Relaxed structures: Pm-3m YPd3(100) on Pm-3m ScF3(100)

2 cells of YPd3(100) on 2 of ScF3(100), with [01-1] along [011]; the film is strained by −1.3% and −1.3% in the plane and +1.3% along its normal. The learned potential PET-MAD placed the film on the substrate, for up to three pairs of terminations. DFT then relaxed up to 6 Å on each side of the interface, with the rest of the substrate held and the rest of the film rigid, and the same atoms of each slab alone.

The interface (30 F, 18 Pd, 10 Sc and 6 Y atoms), relaxed in r2SCAN+rVV10:
64
Lattice="4.0316 4.0316 0 -4.0316 4.0316 0 0 0 44.8" pbc="T T F"
F 0.011 0.033 6.555
Sc 4.031 4.031 8.385
F 0.006 2.064 8.487
F -1.969 4.018 8.488
F 1.966 4.043 8.468
F -0.019 5.997 8.461
Sc -0.001 4.03 8.685
F 0.004 4.041 10.609
F 4.026 4.034 10.58
Sc 0 0 12.601
F 0 2.016 12.601
F -2.016 4.032 12.601
Sc 0 4.032 12.601
F 2.016 4.032 12.601
F 0 6.047 12.601
F 0 0 14.617
F 0 4.032 14.617
Sc 0 0 16.632
F 0 2.016 16.632
F -2.016 4.032 16.632
Sc 0 4.032 16.632
F 2.016 4.032 16.632
F 0 6.047 16.632
F 0 0 18.648
F 0 4.032 18.648
Sc 0 0 20.664
F 0 2.016 20.664
F -2.016 4.032 20.664
Sc 0 4.032 20.664
F 2.016 4.032 20.664
F 0 6.047 20.664
F 0.005 4.138 22.642
F -4.004 4.036 22.716
F 0.103 2.09 24.466
Sc 0.075 4.112 24.599
F 0.069 6.122 24.684
Sc 0.074 0.108 24.817
F -1.935 4.043 24.88
F 2.081 4.074 24.854
F 0.082 3.824 26.575
Pd 0.079 1.364 27.949
Y -1.782 3.681 28.001
Y 1.942 3.681 28.007
Pd 0.08 5.941 28.159
Pd -1.966 5.721 30.03
Pd 2.128 5.722 30.03
Pd 0.08 3.712 30.05
Pd 0.081 7.753 30.119
Pd 0.082 1.709 32.123
Y -1.945 3.712 32.15
Y 2.108 3.712 32.15
Pd 0.082 5.715 32.116
Pd 0.081 3.715 34.177
Pd -1.934 5.731 34.178
Pd 2.098 5.731 34.178
Pd 0.081 7.746 34.177
Pd 0.082 1.702 36.238
Pd 0.082 5.733 36.238
Y -1.933 3.716 36.269
Y 2.098 3.716 36.269
Pd 0.08 3.717 38.247
Pd -1.935 5.733 38.246
Pd 2.096 5.733 38.246
Pd 0.08 7.749 38.247

The strained slab of Pm-3m YPd3(100) alone (18 Pd and 6 Y atoms), relaxed in r2SCAN+rVV10:
24
Lattice="4.0316 4.0316 0 -4.0316 4.0316 0 0 0 24" pbc="T T F"
Y -1.924 3.772 6.919
Y 2.108 3.772 6.919
Pd 0.092 1.756 7.083
Pd 0.092 5.787 7.083
Pd 0.092 3.772 8.979
Pd -1.924 5.787 8.979
Pd 2.108 5.787 8.979
Pd 0.092 7.803 8.979
Pd 0.092 1.756 11.048
Pd 0.092 5.787 11.048
Y -1.924 3.772 11.059
Y 2.108 3.772 11.059
Pd 0.092 3.771 13.096
Pd -1.924 5.787 13.096
Pd 2.108 5.787 13.096
Pd 0.092 7.803 13.096
Pd 0.092 1.758 15.156
Y -1.923 3.773 15.187
Y 2.109 3.773 15.187
Pd 0.092 5.79 15.156
Pd 0.09 3.774 17.165
Pd -1.925 5.789 17.165
Pd 2.107 5.789 17.165
Pd 0.09 7.805 17.165

The interface (30 F, 18 Pd, 10 Sc and 6 Y atoms), relaxed in r2SCAN+rVV10:
64
Lattice="4.0316 4.0316 0 -4.0316 4.0316 0 0 0 46.08" pbc="T T F"
F 0.011 0.033 7.106
Sc 4.031 4.031 8.935
F 0.006 2.064 9.037
F -1.969 4.018 9.038
F 1.966 4.043 9.018
F -0.019 5.997 9.011
Sc -0.001 4.03 9.236
F 4.026 4.034 11.13
F 0.004 4.041 11.159
Sc 0 0 13.151
F 0 2.016 13.151
F -2.016 4.032 13.151
Sc 0 4.032 13.151
F 2.016 4.032 13.151
F 0 6.047 13.151
F 0 0 15.167
F 0 4.032 15.167
Sc 0 0 17.183
F 0 2.016 17.183
F -2.016 4.032 17.183
Sc 0 4.032 17.183
F 2.016 4.032 17.183
F 0 6.047 17.183
F 0 0 19.199
F 0 4.032 19.199
Sc 0 0 21.215
F 0 2.016 21.215
F -2.016 4.032 21.215
Sc 0 4.032 21.215
F 2.016 4.032 21.215
F 0 6.047 21.215
F 0.001 4.032 23.195
F 4.029 4.03 23.259
F -0.094 1.995 25.232
F 2.034 3.939 25.238
Sc -0.002 4.031 25.206
F -2.038 4.124 25.231
F 0.091 6.067 25.237
Sc 4.03 4.031 25.275
F -0.01 4.025 27.115
Pd -0.018 1.946 28.565
Pd -2.091 4.019 28.565
Pd 2.056 4.019 28.568
Pd -0.018 6.093 28.567
Y 1.997 2.003 30.584
Pd -0.019 4.019 30.6
Pd 4.013 4.019 30.566
Y 1.997 6.035 30.584
Pd -0.018 2.001 32.646
Pd -2.037 4.019 32.646
Pd 2 4.019 32.646
Pd -0.019 6.037 32.646
Y 1.997 2.002 34.691
Pd -0.019 4.02 34.699
Pd 4.013 4.02 34.699
Y 1.997 6.034 34.691
Pd -0.019 2.002 36.784
Pd -2.034 4.018 36.785
Pd 1.997 4.018 36.785
Pd -0.019 6.034 36.784
Pd -0.02 4.018 38.66
Pd 4.011 4.018 38.66
Y 1.996 2.006 38.919
Y 1.996 6.038 38.919

The strained slab of Pm-3m YPd3(100) alone (18 Pd and 6 Y atoms), relaxed in r2SCAN+rVV10:
24
Lattice="4.0316 4.0316 0 -4.0316 4.0316 0 0 0 24" pbc="T T F"
Pd -0.029 1.995 6.821
Pd -2.045 4.011 6.821
Pd 1.987 4.011 6.821
Pd -0.029 6.027 6.821
Y 1.987 1.995 8.828
Pd -0.029 4.011 8.842
Pd 4.003 4.011 8.842
Y 1.987 6.027 8.828
Pd -0.028 1.995 10.898
Pd -2.044 4.011 10.898
Pd 1.987 4.011 10.898
Pd -0.028 6.027 10.898
Y 1.988 1.994 12.938
Pd -0.028 4.011 12.946
Pd 4.004 4.011 12.946
Y 1.988 6.025 12.938
Pd -0.028 1.994 15.032
Pd -2.043 4.01 15.032
Pd 1.988 4.01 15.032
Pd -0.028 6.025 15.032
Pd -0.029 4.009 16.908
Pd 4.002 4.009 16.908
Y 1.987 1.998 17.166
Y 1.987 6.029 17.166
